Relaxed point defects in Zn4MgTe5 (I-4)

Each is one defect in a periodic cell, named by the atoms that it adds and removes. Nearby atoms may have rearranged, and its site needn't be the most stable one. Unless it was free, the lattice is the bulk crystal's, which may come from another functional.

Mg in place of one Te atom (Mg6Te24Zn20, charge +3, atomic moments summing to 0.3 μB), relaxed in r2SCAN+rVV10:
50
Lattice="0 9.725 0 -9.725 0 0 -4.8625 4.8625 15.3987" pbc="T T T"
Te -3.816 2.869 1.5
Te -5.857 6.917 1.455
Te -1.992 8.724 1.547
Te -7.688 1.047 1.562
Mg -1.496 4.144 2.757
Zn -6.766 8.802 3.035
Mg -4.971 4.891 3.051
Zn -2.956 10.606 3.076
Zn -1.09 7.119 3.318
Zn -8.557 2.624 3.378
Te -8.643 7.687 4.517
Te -10.766 1.97 4.608
Te -4.871 9.729 4.603
Te -2.894 5.837 4.699
Te -6.839 3.873 4.762
Zn -7.826 5.833 6.228
Mg -9.621 9.626 6.244
Zn -5.788 11.626 6.208
Zn -11.633 3.906 6.298
Zn -3.944 7.915 6.251
Te -5.87 6.862 7.623
Te -3.84 2.854 7.652
Te -9.709 4.87 7.728
Te -11.71 8.72 7.751
Te -7.675 10.756 7.777
Zn -8.729 2.942 9.249
Mg -4.829 4.881 9.248
Zn -10.672 6.802 9.24
Zn -6.76 8.757 9.227
Zn -12.623 10.704 9.239
Te -8.68 7.726 10.68
Te -4.829 9.724 10.725
Te -10.709 11.754 10.698
Te -6.848 3.862 10.821
Te -12.543 5.909 10.827
Zn -13.582 7.847 12.242
Zn -5.796 11.633 12.198
Zn -11.597 3.941 12.255
Zn -7.778 5.839 12.251
Mg -9.671 9.741 12.253
Te -5.804 6.842 13.726
Te -13.587 12.653 13.689
Te -9.677 4.88 13.829
Te -11.694 8.705 13.885
Te -7.668 10.811 13.888
Zn -7.084 8.613 15.009
Zn -12.242 10.937 14.975
Zn -10.702 6.751 15.304
Mg -14.553 4.865 15.372
Zn -8.763 12.692 15.362

Mg in place of one Te atom (Mg6Te24Zn20, charge -1, atomic moments summing to 0.5 μB), relaxed in r2SCAN+rVV10:
50
Lattice="0 9.725 0 -9.725 0 0 -4.8625 4.8625 15.3987" pbc="T T T"
Zn -3.936 7.766 0.114
Zn -9.425 5.7 0.528
Te -3.66 3.014 1.375
Te -6.006 6.826 1.405
Te -7.623 0.996 1.605
Te -2.009 8.804 1.622
Mg -1.152 4.328 2.335
Zn -10.005 6.945 2.602
Zn -2.948 1.079 3.014
Mg -4.81 4.975 3.011
Zn -8.623 2.928 3.057
Zn -6.607 8.716 3.059
Te -2.632 5.917 4.509
Te -10.693 1.995 4.572
Te -8.56 7.808 4.622
Te -4.773 9.771 4.62
Te -6.775 3.869 4.67
Zn -11.64 3.95 6.107
Zn -3.801 7.805 6.091
Zn -7.749 5.825 6.152
Mg -9.705 9.706 6.216
Zn -5.797 11.652 6.167
Te -3.809 2.881 7.617
Te -5.791 6.872 7.599
Te -9.694 4.852 7.673
Te -11.713 8.671 7.802
Te -7.682 10.741 7.777
Zn -8.79 2.918 9.239
Mg -4.814 4.878 9.248
Zn -6.73 8.742 9.246
Zn -2.962 10.693 9.237
Zn -10.652 6.718 9.275
Te -8.717 7.748 10.723
Te -10.758 11.7 10.732
Te -6.872 3.841 10.768
Te -4.846 9.72 10.804
Te -12.525 5.809 10.895
Zn -7.853 5.778 12.254
Zn -5.897 11.675 12.324
Zn -13.502 7.791 12.354
Mg -9.888 9.653 12.429
Zn -11.682 13.521 12.447
Te -5.852 6.757 13.632
Te -9.708 4.837 13.887
Te -7.818 10.767 13.868
Te -13.674 12.443 13.908
Te -11.901 8.837 14.13
Zn -6.187 8.936 15.027
Zn -10.691 6.856 15.289
Mg -14.57 4.879 15.383

Mg in place of one Te atom (Mg6Te24Zn20, charge -3, atomic moments summing to 0.4 μB), loosely relaxed in r2SCAN+rVV10:
50
Lattice="0 9.725 0 -9.725 0 0 -4.8625 4.8625 15.3987" pbc="T T T"
Zn -3.922 7.794 0.121
Zn -9.035 5.075 0.858
Te -3.777 2.954 1.398
Te -5.949 6.779 1.416
Te -7.647 0.904 1.64
Te -1.989 8.806 1.61
Zn -9.974 6.801 2.35
Mg -1.202 4.242 2.448
Zn -8.329 3.383 2.507
Zn -2.928 1.073 3.042
Mg -4.8 4.939 3.083
Zn -6.634 8.65 3.066
Te -10.659 2.086 4.499
Te -2.693 5.951 4.591
Te -8.642 7.763 4.565
Te -4.794 9.753 4.627
Te -6.776 3.846 4.718
Zn -1.945 3.937 6.097
Zn -7.773 5.841 6.113
Zn -3.865 7.772 6.116
Mg -9.712 9.757 6.093
Zn -5.8 11.642 6.172
Te -3.819 2.872 7.65
Te -5.864 6.903 7.647
Te -9.711 4.868 7.681
Te -11.705 8.728 7.747
Te -7.722 10.733 7.771
Zn -8.794 2.928 9.24
Mg -4.841 4.892 9.236
Zn -10.673 6.783 9.233
Zn -6.778 8.766 9.297
Zn -2.941 10.688 9.255
Te -10.757 11.726 10.74
Te -6.877 3.856 10.775
Te -12.554 5.886 10.837
Te -8.756 7.762 10.752
Te -4.858 9.75 10.817
Zn -7.851 5.788 12.289
Zn -13.568 7.794 12.377
Zn -5.835 11.74 12.381
Zn -11.758 13.601 12.406
Mg -9.897 9.689 12.461
Te -5.9 6.804 13.687
Te -9.739 4.84 13.862
Te -7.806 10.8 13.86
Te -13.571 12.469 13.878
Te -11.9 8.782 14.124
Zn -6.188 9.061 15.158
Mg -14.547 4.858 15.353
Zn -10.731 6.776 15.377

Zn in place of one Te atom (Mg5Te24Zn21, charge -2), loosely relaxed in r2SCAN+rVV10:
50
Lattice="0 9.725 0 -9.725 0 0 -4.8625 4.8625 15.3987" pbc="T T T"
Zn -5.997 1.93 0.121
Zn -1.909 4.13 0.13
Zn -8.164 6.237 0.493
Te -3.906 2.805 1.443
Zn -9.698 4.42 1.422
Te -5.759 6.806 1.507
Te -2.01 8.717 1.567
Te -7.743 0.812 1.707
Zn -9.878 6.886 2.166
Zn -8.622 3.053 2.96
Zn -2.894 0.999 3.084
Mg -4.752 4.797 3.158
Zn -6.642 8.637 3.154
Te -10.66 1.99 4.545
Te -2.638 5.893 4.532
Te -8.67 7.613 4.516
Te -4.776 9.703 4.675
Te -6.776 3.773 4.763
Zn -1.925 3.91 6.061
Zn -3.821 7.659 6.079
Mg -9.748 9.635 6.081
Zn -7.801 5.742 6.161
Zn -5.784 11.601 6.235
Te -5.881 6.865 7.63
Te -3.815 2.88 7.669
Te -9.747 4.821 7.728
Te -11.742 8.678 7.765
Te -7.756 10.684 7.755
Zn -2.971 10.668 9.233
Zn -8.805 12.594 9.25
Mg -4.87 4.883 9.27
Zn -10.701 6.764 9.257
Zn -6.831 8.739 9.278
Te -10.793 11.689 10.75
Te -6.923 3.845 10.817
Te -8.807 7.771 10.78
Te -4.898 9.726 10.795
Te -12.615 5.947 10.903
Zn -11.711 3.903 12.317
Zn -7.878 5.813 12.313
Zn -5.921 11.638 12.33
Zn -3.969 7.846 12.465
Mg -10.011 9.675 12.51
Te -6.041 6.941 13.782
Te -13.665 12.644 13.762
Te -9.838 4.928 13.865
Te -7.882 10.778 13.853
Te -12.048 8.848 14.267
Mg -4.926 4.976 15.36
Zn -8.778 12.737 15.358

Zn in place of one Te atom (Mg5Te24Zn21, charge -4), relaxed in r2SCAN+rVV10:
50
Lattice="0 9.725 0 -9.725 0 0 -4.8625 4.8625 15.3987" pbc="T T T"
Zn -5.825 1.957 0.001
Zn -1.835 3.887 0.046
Zn -3.999 7.709 0.007
Zn -7.827 5.827 0.141
Mg -9.714 9.714 0.095
Te -3.883 2.947 1.485
Te -2.114 8.753 1.538
Te -7.704 1.122 1.599
Te -9.817 4.997 1.629
Te -5.972 7.007 1.557
Zn -2.899 1.043 3.08
Zn -8.769 3.055 3.118
Mg -5.06 4.921 3.136
Zn -10.662 7.374 3.611
Zn -7.245 9.106 3.675
Zn -8.325 6.996 3.881
Te -10.64 1.878 4.592
Te -4.76 9.692 4.615
Te -2.931 5.801 4.668
Te -6.934 3.87 4.845
Mg -9.308 8.935 5.515
Zn -11.611 3.82 6.084
Zn -5.844 11.573 6.103
Zn -8.114 6.437 6.181
Zn -3.826 7.762 6.192
Te -3.831 2.794 7.63
Te -11.518 8.705 7.61
Te -9.72 4.778 7.711
Te -5.802 6.841 7.684
Te -7.796 10.613 7.657
Zn -10.696 6.739 9.15
Zn -12.601 10.559 9.115
Mg -4.819 4.813 9.218
Zn -6.748 8.766 9.172
Zn -8.748 12.543 9.155
Te -8.698 7.686 10.682
Te -10.75 11.695 10.701
Te -6.859 3.786 10.806
Te -12.57 5.883 10.847
Te -4.828 9.725 10.753
Zn -11.637 3.888 12.311
Zn -7.796 5.782 12.282
Zn -3.901 7.813 12.33
Mg -9.714 9.7 12.298
Zn -5.795 11.615 12.328
Te -9.726 4.869 13.836
Te -5.868 6.811 13.779
Te -13.562 12.585 13.814
Te -11.744 8.767 13.918
Te -7.701 10.706 13.889

Zn in place of one Te atom (Mg5Te24Zn21, charge +1, atomic moments summing to 0.5 μB), loosely relaxed in r2SCAN+rVV10:
50
Lattice="0 9.725 0 -9.725 0 0 -4.8625 4.8625 15.3987" pbc="T T T"
Zn -5.805 1.902 0.001
Zn -3.853 7.813 0.017
Mg -0.052 9.718 0.027
Te -3.838 2.841 1.455
Te -5.866 6.9 1.508
Te -7.74 1.044 1.58
Te -1.99 8.659 1.669
Zn -10.207 4.723 1.816
Mg -4.848 4.84 3.073
Zn -6.806 8.805 3.099
Zn -2.988 10.662 3.062
Zn -10.644 6.748 3.191
Zn -8.716 2.756 3.263
Te -10.827 2.064 4.553
Te -8.7 7.766 4.591
Te -4.885 9.736 4.63
Te -6.891 3.899 4.687
Te -2.899 5.899 4.722
Zn -11.684 3.958 6.213
Zn -7.833 5.865 6.196
Zn -3.931 7.831 6.201
Mg -9.755 9.771 6.171
Zn -5.855 11.647 6.169
Te -3.874 2.857 7.635
Te -9.733 4.869 7.711
Te -5.888 6.861 7.652
Te -11.746 8.728 7.768
Te -7.734 10.744 7.767
Zn -8.784 2.934 9.238
Zn -10.685 6.799 9.23
Zn -6.8 8.751 9.233
Zn -2.95 10.699 9.24
Mg -4.876 4.853 9.258
Te -8.722 7.724 10.711
Te -10.746 11.72 10.731
Te -6.894 3.812 10.844
Te -12.566 5.881 10.825
Te -4.879 9.73 10.758
Zn -11.642 3.915 12.292
Zn -7.844 5.804 12.269
Zn -3.931 7.797 12.251
Mg -9.696 9.717 12.344
Zn -5.889 11.592 12.311
Te -5.872 6.793 13.716
Te -13.624 12.619 13.751
Te -9.723 4.841 13.866
Te -11.767 8.662 13.909
Te -7.682 10.689 14.009
Zn -12.265 10.895 15.049
Zn -6.696 8.619 15.36

Zn in place of one Te atom (Mg5Te24Zn21, charge -1, atomic moments summing to 0.5 μB), relaxed in r2SCAN+rVV10:
50
Lattice="0 9.725 0 -9.725 0 0 -4.8625 4.8625 15.3987" pbc="T T T"
Zn -3.896 7.844 -0.001
Zn -5.957 1.935 0.065
Zn -1.936 3.88 0.082
Zn -8.134 6.221 0.39
Zn -9.718 4.458 1.43
Te -3.91 2.809 1.489
Te -5.801 6.845 1.512
Te -1.981 8.692 1.598
Te -7.736 0.862 1.672
Zn -9.764 6.928 2.175
Zn -8.782 2.891 3.031
Zn -2.911 10.685 3.091
Mg -4.779 4.846 3.177
Zn -6.659 8.688 3.176
Te -8.675 7.645 4.519
Te -10.734 1.988 4.59
Te -2.663 5.919 4.551
Te -6.866 3.783 4.684
Te -4.791 9.715 4.687
Zn -1.98 3.954 6.098
Zn -3.841 7.669 6.108
Mg -9.75 9.645 6.113
Zn -7.818 5.745 6.155
Zn -5.829 11.621 6.208
Te -5.898 6.852 7.624
Te -3.855 2.886 7.663
Te -9.762 4.837 7.717
Te -11.754 8.692 7.772
Te -7.761 10.698 7.759
Zn -2.964 10.691 9.236
Zn -8.805 12.626 9.24
Mg -4.882 4.886 9.282
Zn -10.7 6.78 9.251
Zn -6.822 8.737 9.258
Te -6.929 3.837 10.839
Te -8.797 7.781 10.773
Te -4.891 9.729 10.782
Te -10.771 11.705 10.756
Te -12.603 5.951 10.894
Zn -11.672 3.927 12.306
Zn -7.885 5.824 12.295
Zn -5.907 11.627 12.33
Zn -3.926 7.867 12.423
Mg -9.928 9.706 12.512
Te -5.98 6.893 13.746
Te -13.638 12.656 13.736
Te -9.791 4.904 13.881
Te -7.781 10.726 13.951
Te -12.001 8.863 14.239
Mg -4.921 4.943 15.361

Zn in place of one Te atom (Mg5Te24Zn21, charge -3, atomic moments summing to 0.5 μB), relaxed in r2SCAN+rVV10:
50
Lattice="0 9.725 0 -9.725 0 0 -4.8625 4.8625 15.3987" pbc="T T T"
Zn -3.913 7.871 0.008
Zn -5.992 1.927 0.071
Zn -1.896 4.134 0.114
Zn -8.29 6.096 0.57
Te -3.935 2.846 1.425
Zn -9.79 4.419 1.498
Te -5.814 6.818 1.482
Te -2.015 8.76 1.586
Te -7.733 0.857 1.711
Zn -10.129 6.664 2.348
Zn -2.914 1.036 3.048
Zn -8.651 3.091 2.997
Mg -4.768 4.851 3.129
Zn -6.666 8.653 3.138
Te -2.639 5.914 4.528
Te -8.672 7.662 4.544
Te -10.68 1.968 4.57
Te -4.784 9.714 4.66
Te -6.768 3.806 4.772
Zn -1.922 3.915 6.042
Zn -3.829 7.66 6.066
Mg -9.731 9.648 6.114
Zn -7.792 5.798 6.156
Zn -5.785 11.6 6.218
Te -5.86 6.878 7.638
Te -3.806 2.878 7.655
Te -9.742 4.836 7.705
Te -11.747 8.685 7.766
Te -7.737 10.694 7.772
Mg -4.869 4.872 9.249
Zn -10.702 6.769 9.242
Zn -2.957 10.678 9.235
Zn -8.8 12.623 9.235
Zn -6.791 8.737 9.281
Te -8.767 7.737 10.744
Te -10.772 11.699 10.739
Te -6.905 3.832 10.805
Te -4.877 9.741 10.805
Te -12.608 5.92 10.864
Zn -11.717 3.899 12.326
Zn -7.85 5.791 12.318
Zn -3.931 7.823 12.436
Mg -9.927 9.647 12.447
Zn -5.881 11.664 12.368
Te -6.011 6.926 13.76
Te -13.634 12.636 13.802
Te -9.813 4.901 13.857
Te -7.862 10.799 13.853
Te -11.941 8.82 14.14
Mg -4.915 4.975 15.385

One interstitial Mg atom (Mg11Te50Zn40, charge +2), relaxed in r2SCAN+rVV10:
101
Lattice="-9.725 9.725 6.1595 4.8625 14.5875 3.0797 -9.725 0 -12.3189" pbc="T T T"
Zn -8.74 2.967 -9.251
Zn -6.783 8.762 -9.253
Zn -10.697 6.781 -9.235
Te -8.704 7.712 -7.783
Te -10.741 11.738 -7.771
Te -4.852 9.714 -7.714
Te -6.868 3.853 -7.62
Te -12.577 5.885 -7.607
Te -6.872 13.578 -7.626
Zn -5.88 1.887 -6.177
Zn -7.822 5.834 -6.172
Zn -13.616 7.833 -6.153
Mg -9.757 9.7 -6.196
Zn -15.581 11.633 -6.165
Zn -5.781 11.656 -6.193
Zn -11.68 13.593 -6.178
Zn -7.756 15.583 -6.187
Zn -3.889 7.855 -6.122
Te -5.863 6.854 -4.711
Te -13.591 12.582 -4.702
Te -3.838 12.591 -4.695
Te -15.6 16.597 -4.691
Te -5.856 16.601 -4.7
Te -3.939 2.813 -4.622
Te -9.731 4.869 -4.617
Te -7.667 10.648 -4.625
Te -9.716 14.587 -4.61
Te -11.763 18.539 -4.621
Te -11.728 8.724 -4.533
Te -17.445 10.745 -4.541
Zn -8.661 12.522 -3.207
Zn -10.768 16.655 -3.216
Zn -10.694 6.783 -3.072
Zn -6.743 8.715 -3.065
Zn -12.72 10.694 -3.118
Zn -2.945 10.722 -3.073
Mg -14.619 14.569 -3.105
Mg -4.839 14.606 -3.107
Zn -6.731 18.491 -3.122
Zn -12.69 20.483 -3.07
Zn -2.938 0.928 -3.046
Mg -4.872 4.894 -3.037
Te -1.017 2.024 -1.616
Te -8.708 7.723 -1.622
Te -10.724 11.749 -1.619
Te -1.007 11.728 -1.609
Te -8.716 17.429 -1.614
Te -10.728 21.466 -1.617
Te -2.849 5.892 -1.455
Te -14.583 9.725 -1.539
Te -4.855 9.737 -1.547
Te -6.889 13.586 -1.458
Mg -9.725 14.59 -1.544
Te -12.554 15.592 -1.469
Te -2.868 15.589 -1.451
Te -6.865 3.855 -1.444
Mg -0.002 0.023 0.007
Zn -1.909 3.904 0.002
Zn -7.811 5.847 0.006
Zn -3.886 7.834 0.015
Mg -9.703 9.694 0.025
Mg -0.001 9.725 0.011
Zn -5.822 11.596 0.042
Zn -1.902 13.606 -0.001
Zn -3.85 17.564 -0.012
Mg -9.747 19.485 0.024
Zn -11.631 23.353 -0.013
Zn -11.784 13.53 0.126
Zn -7.667 15.645 0.139
Te -0.005 4.87 1.544
Te -5.876 6.892 1.46
Te -3.849 12.583 1.461
Te -9.729 14.59 1.53
Te -5.786 16.642 1.548
Te -11.733 8.714 1.604
Te -2.004 8.718 1.621
Te -7.719 10.734 1.617
Te 2.009 10.745 1.615
Te -0.005 14.578 1.552
Te -11.732 18.453 1.625
Te -7.72 20.471 1.607
Mg -4.817 4.902 3.044
Zn -6.766 8.756 3.089
Zn -2.954 10.693 3.077
Zn -8.735 12.629 3.107
Zn 0.971 12.665 3.088
Mg -4.834 14.553 3.12
Zn -0.959 16.497 3.084
Zn -10.713 16.552 3.114
Zn -6.799 18.529 3.113
Zn -8.764 22.398 3.089
Te 1.021 17.444 4.547
Te -4.861 9.735 4.622
Te -8.713 17.442 4.552
Te -4.865 19.477 4.624
Te -6.878 13.582 4.694
Te -2.836 15.608 4.708
Zn -3.93 17.536 6.133
Zn -7.819 15.556 6.166
Zn -5.836 21.383 6.178
Te -3.855 22.338 7.625

One interstitial Zn atom (Mg10Te50Zn41, charge +2), relaxed in r2SCAN+rVV10:
101
Lattice="-9.725 9.725 6.1595 4.8625 14.5875 3.0797 -9.725 0 -12.3189" pbc="T T T"
Zn -10.549 6.844 -9.389
Zn -6.79 8.765 -9.261
Zn -8.733 2.942 -9.227
Te -8.714 7.714 -7.762
Te -10.734 11.733 -7.78
Te -4.886 9.701 -7.687
Te -6.861 3.847 -7.631
Te -12.593 5.889 -7.641
Te -6.873 13.566 -7.631
Zn -7.793 5.822 -6.169
Mg -9.728 9.739 -6.164
Zn -5.854 11.638 -6.163
Zn -15.548 11.658 -6.151
Zn -11.638 13.594 -6.161
Zn -7.804 15.539 -6.171
Zn -5.833 1.931 -6.141
Zn -3.903 7.796 -6.142
Zn -13.598 7.924 -6.15
Te -3.846 2.856 -4.691
Te -5.883 6.868 -4.693
Te -13.569 12.582 -4.696
Te -3.866 12.556 -4.687
Te -15.596 16.589 -4.68
Te -5.867 16.579 -4.707
Te -9.706 4.878 -4.608
Te -17.437 10.724 -4.562
Te -9.71 14.564 -4.632
Te -11.72 18.423 -4.564
Te -11.721 8.719 -4.535
Te -7.722 10.738 -4.548
Zn -2.951 0.97 -3.087
Mg -4.865 4.859 -3.085
Zn -10.68 6.791 -3.067
Zn -6.773 8.76 -3.089
Zn -12.675 10.712 -3.087
Zn -2.946 10.693 -3.057
Zn -8.766 12.653 -3.069
Mg -14.581 14.572 -3.082
Mg -4.851 14.592 -3.067
Zn -10.716 16.391 -3.067
Zn -6.669 18.458 -3.088
Zn -9.719 19.436 -3.078
Zn -12.785 20.438 -3.092
Te -1.013 1.993 -1.616
Te -8.705 7.731 -1.618
Te -10.742 11.725 -1.615
Te -1.013 11.733 -1.614
Te -8.697 17.447 -1.59
Te -10.747 21.444 -1.601
Te -6.868 3.847 -1.471
Te -2.864 5.871 -1.466
Te -14.562 9.734 -1.521
Te -4.87 9.73 -1.544
Te -6.873 13.577 -1.478
Te -12.591 15.593 -1.452
Te -2.85 15.599 -1.468
Zn -1.916 3.882 -0.034
Zn -7.809 5.836 -0.037
Zn -3.897 7.812 -0.021
Mg -9.726 9.725 0.001
Mg 0.002 9.732 -0.008
Zn -5.832 11.635 0.012
Zn -11.647 13.594 -0.008
Zn -1.908 13.616 -0.008
Zn -3.871 17.531 -0.005
Mg -9.725 19.447 0.142
Zn -11.707 23.477 0.148
Zn -7.739 15.399 0.159
Te -5.893 6.899 1.44
Te 0.011 4.827 1.519
Te -3.846 12.583 1.457
Te 0.003 14.58 1.527
Te -5.858 16.613 1.477
Te -11.725 8.716 1.616
Te -2.028 8.722 1.605
Te -7.724 10.748 1.609
Te 2 10.739 1.611
Te -9.758 14.576 1.559
Te -11.763 18.417 1.643
Te -7.686 20.486 1.637
Mg -4.861 4.859 2.935
Zn -0.962 16.491 3.049
Zn -6.781 8.772 3.063
Zn -2.943 10.716 3.076
Zn -8.759 12.657 3.097
Zn 0.969 12.675 3.074
Mg -4.857 14.569 3.079
Mg 4.847 14.58 3.082
Zn -10.699 16.498 3.11
Zn -6.792 18.48 3.088
Zn -8.752 22.405 3.112
Te 1.032 17.405 4.519
Te -4.875 9.749 4.603
Te -8.712 17.443 4.555
Te -4.864 19.478 4.603
Te -6.867 13.573 4.689
Te -2.829 15.586 4.683
Zn -4.038 17.456 6.009
Zn -7.802 15.554 6.138
Zn -5.851 21.371 6.168
Te -3.849 22.316 7.611
